Relaxed structures: I4/mcm AgAuF4(100) on I41/amd TiO2(112)

1 cell of AgAuF4(100) on 2 of TiO2(112), with [010] along [11-1]; the film is strained by −0.9% and −2.9% in the plane and +3.5% along its normal. The learned potential PET-MAD placed the film on the substrate, for up to three pairs of terminations. DFT then relaxed up to 6 Å on each side of the interface, with the rest of the substrate held and the rest of the film rigid, and the same atoms of each slab alone.

The interface (16 Ag, 16 Au, 64 F, 64 O and 32 Ti atoms), relaxed in r2SCAN+rVV10:
192
Lattice="0 5.4594 0 -10.7065 0 0 0 0 56" pbc="T T F"
O -5.431 2.22 7.173
O -0.078 2.22 7.173
O -6.616 4.95 7.174
O -1.263 4.95 7.174
Ti -6.478 1.005 8.16
Ti -1.125 1.005 8.16
Ti -5.57 3.733 8.159
Ti -0.217 3.733 8.159
O -10.64 0.151 9.153
O -5.286 0.151 9.153
O -6.759 2.88 9.154
O -1.406 2.88 9.154
O -8.027 0.786 9.415
O -2.674 0.786 9.415
O -9.373 3.515 9.416
O -4.019 3.515 9.416
Ti -8.112 2.453 10.442
Ti -2.759 2.453 10.442
Ti -9.287 5.182 10.439
Ti -3.934 5.182 10.439
O -9.381 1.464 11.407
O -4.028 1.464 11.407
O -8.019 4.193 11.409
O -2.665 4.193 11.409
O -6.716 2.121 11.792
O -1.363 2.121 11.792
O -10.683 4.851 11.791
O -5.33 4.851 11.791
Ti -5.353 1.102 12.753
Ti 0 1.102 12.753
Ti -6.692 3.832 12.753
Ti -1.338 3.832 12.753
O -6.692 0.102 13.726
O -1.338 0.102 13.726
O -5.353 2.831 13.726
O 0 2.831 13.726
O -9.368 0.79 14.114
O -4.015 0.79 14.114
O -8.03 3.52 14.114
O -2.677 3.52 14.114
Ti -9.368 2.519 15.086
Ti -4.015 2.519 15.086
Ti -8.03 5.249 15.086
Ti -2.677 5.249 15.086
O -8.03 1.519 16.059
O -2.677 1.519 16.059
O -9.368 4.249 16.059
O -4.015 4.249 16.059
O -5.353 2.208 16.446
O 0 2.208 16.446
O -6.692 4.937 16.446
O -1.338 4.937 16.446
Ti -6.692 1.207 17.419
Ti -1.338 1.207 17.419
Ti -5.353 3.937 17.419
Ti 0 3.937 17.419
O -5.353 0.207 18.392
O 0 0.207 18.392
O -6.692 2.937 18.392
O -1.338 2.937 18.392
O -8.03 0.895 18.779
O -2.677 0.895 18.779
O -9.368 3.625 18.779
O -4.015 3.625 18.779
Ti -8.03 2.625 19.752
Ti -2.677 2.625 19.752
Ti -9.368 5.354 19.752
Ti -4.015 5.354 19.752
O -2.595 4.37 20.632
O -9.386 1.629 20.713
O -4.038 1.624 20.72
O -8.016 4.351 20.712
O -6.697 2.275 21.112
O -1.361 2.285 21.149
O -5.327 5.013 21.128
O 0 5.032 21.112
Ti -5.38 1.301 22.1
Ti -0.01 1.315 22.09
Ti -6.657 4.026 22.076
Ti -1.3 4.034 22.073
O -6.633 0.205 23.136
O -5.443 2.998 23.126
O -2.838 3.962 23.143
O -1.169 0.239 23.196
O -0.071 2.951 23.165
O -9.315 0.907 23.336
O -3.999 1.062 23.381
O -8.063 3.606 23.35
Ti -3.854 3.024 24.292
Ti -2.687 0.315 24.37
Ti -9.241 2.734 24.401
Ti -8.148 5.452 24.364
O -2.446 2.056 24.957
O -8.013 1.541 25.311
O -9.376 4.317 25.328
O -3.774 4.576 25.34
F -4.868 2.263 25.953
F -6.79 4.37 25.969
F -10.368 1.782 26.069
F -1.86 0.371 26.545
Au -6.5 2.667 26.95
Au -1.242 2.215 27.128
Ag -4.132 5.074 27.441
Ag -9.27 5.283 27.359
F -8.185 2.729 27.915
F -6.056 1.085 27.977
F -0.354 3.736 27.977
F -2.851 2.79 28.076
F -10.591 0.841 29.194
F -2.729 0.488 29.27
F -5.334 4.236 29.328
F -8.129 4.737 29.353
Ag -9.228 2.657 30.066
Ag -3.843 2.508 30.193
Au -1.184 5.253 30.228
Au -6.581 5.382 30.323
F -10.406 4.478 31.229
F -5.078 0.739 31.275
F -7.866 0.97 31.326
F -2.468 4.242 31.279
F -10.466 1.756 32.021
F -7.809 3.45 32.023
F -2.479 1.635 32.111
F -5.09 3.571 32.111
Au -6.457 2.602 33.129
Au -1.11 2.605 33.129
Ag -9.137 5.336 33.137
Ag -3.787 5.336 33.126
F -10.446 3.572 34.146
F -7.826 1.64 34.153
F -5.103 1.757 34.239
F -2.46 3.451 34.241
F -2.456 0.72 34.934
F -5.113 4.485 34.931
F -10.443 0.842 35.021
F -7.832 4.365 35.021
Ag -9.14 2.606 36.036
Ag -3.784 2.607 36.047
Au -6.464 5.335 36.039
Au -1.104 5.331 36.039
F -5.093 0.842 37.056
F -2.473 4.37 37.063
F -10.457 4.486 37.149
F -7.813 0.721 37.151
F -10.466 1.756 37.841
F -7.809 3.45 37.843
F -2.479 1.635 37.931
F -5.09 3.571 37.931
Au -6.457 2.602 38.949
Au -1.11 2.605 38.949
Ag -3.787 5.336 38.946
Ag -9.137 5.336 38.957
F -7.826 1.64 39.973
F -10.446 3.572 39.966
F -5.103 1.757 40.059
F -2.46 3.451 40.061
F -2.456 0.72 40.753
F -10.443 0.842 40.841
F -7.832 4.365 40.841
F -5.113 4.485 40.751
Ag -9.14 2.606 41.856
Ag -3.784 2.607 41.867
Au -6.464 5.335 41.859
Au -1.104 5.331 41.859
F -5.093 0.842 42.876
F -2.473 4.37 42.883
F -7.813 0.721 42.971
F -10.457 4.486 42.969
F -2.464 1.638 43.769
F -10.409 1.685 43.778
F -7.858 3.527 43.778
F -5.099 3.571 43.771
Au -6.464 2.631 44.795
Au -1.1 2.578 44.795
Ag -3.783 5.334 44.84
Ag -9.136 5.335 44.873
F -7.829 1.702 45.828
F -5.067 1.715 45.801
F -10.439 3.51 45.824
F -2.492 3.495 45.805
F -10.45 0.763 46.844
F -2.461 0.754 46.823
F -7.817 4.45 46.846
F -5.096 4.454 46.824
Ag -9.133 2.603 47.747
Ag -3.785 2.604 47.719
Au -6.45 0.005 47.801
Au -1.106 5.201 47.797
F -5.075 0.984 48.741
F -10.442 4.223 48.745
F -2.473 4.212 48.737
F -7.809 0.994 48.754

The strained slab of I4/mcm AgAuF4(100) alone (16 Ag, 16 Au and 64 F atoms), relaxed in r2SCAN+rVV10:
96
Lattice="0 5.4594 0 -10.7065 0 0 0 0 35.84" pbc="T T F"
F -10.338 1.497 6.712
F -2.351 1.484 6.721
F -7.698 3.789 6.711
F -4.978 3.789 6.719
Au -0.994 2.494 7.655
Au -6.34 2.786 7.655
Ag -9.021 5.37 7.731
Ag -3.668 5.368 7.748
F -7.705 1.762 8.606
F -4.982 1.769 8.621
F -10.339 3.522 8.607
F -2.356 3.506 8.622
F -10.329 0.823 9.61
F -2.377 0.803 9.629
F -7.716 4.456 9.61
F -4.962 4.476 9.628
Ag -9.023 2.64 10.562
Ag -3.669 2.64 10.593
Au -0.986 5.346 10.639
Au -6.353 5.393 10.638
F -7.749 0.83 11.656
F -4.986 0.879 11.657
F -2.353 4.402 11.659
F -10.296 4.45 11.656
F -10.353 1.792 12.445
F -7.696 3.486 12.447
F -2.366 1.671 12.535
F -4.976 3.607 12.535
Ag -3.674 5.372 13.55
Au -6.345 2.638 13.553
Au -0.997 2.641 13.553
Ag -9.024 5.372 13.561
F -7.713 1.676 14.577
F -10.333 3.608 14.57
F -4.99 1.793 14.663
F -2.347 3.487 14.665
F -2.343 0.756 15.357
F -10.33 0.878 15.445
F -7.719 4.401 15.445
F -5 4.521 15.355
Ag -9.027 2.642 16.46
Ag -3.671 2.643 16.471
Au -6.351 5.371 16.463
Au -0.991 5.367 16.463
F -4.98 0.878 17.48
F -2.36 4.406 17.487
F -7.7 0.757 17.575
F -10.344 4.522 17.573
F -10.353 1.792 18.265
F -7.696 3.486 18.267
F -2.366 1.671 18.355
F -4.976 3.607 18.355
Au -6.345 2.638 19.373
Au -0.997 2.641 19.373
Ag -9.024 5.372 19.381
Ag -3.674 5.372 19.37
F -7.713 1.676 20.397
F -10.333 3.608 20.39
F -4.99 1.793 20.483
F -2.347 3.487 20.485
F -2.343 0.756 21.177
F -5 4.521 21.175
F -10.33 0.878 21.265
F -7.719 4.401 21.265
Ag -9.027 2.642 22.28
Ag -3.671 2.643 22.291
Au -6.351 5.371 22.283
Au -0.991 5.367 22.283
F -4.98 0.878 23.3
F -2.36 4.406 23.307
F -7.7 0.757 23.395
F -10.344 4.522 23.393
F -10.296 1.721 24.202
F -2.351 1.674 24.193
F -7.745 3.563 24.202
F -4.986 3.607 24.195
Au -0.987 2.614 25.218
Au -6.351 2.667 25.219
Ag -9.023 5.371 25.297
Ag -3.67 5.37 25.264
F -4.954 1.751 26.224
F -10.326 3.546 26.248
F -2.379 3.531 26.229
F -7.716 1.738 26.252
F -2.348 0.79 27.247
F -4.983 4.49 27.248
F -10.337 0.799 27.267
F -7.704 4.486 27.269
Ag -3.672 2.64 28.143
Au -6.337 0.041 28.225
Ag -9.02 2.639 28.171
Au -0.993 5.237 28.22
F -7.696 1.03 29.178
F -4.962 1.02 29.165
F -2.36 4.248 29.161
F -10.329 4.258 29.169
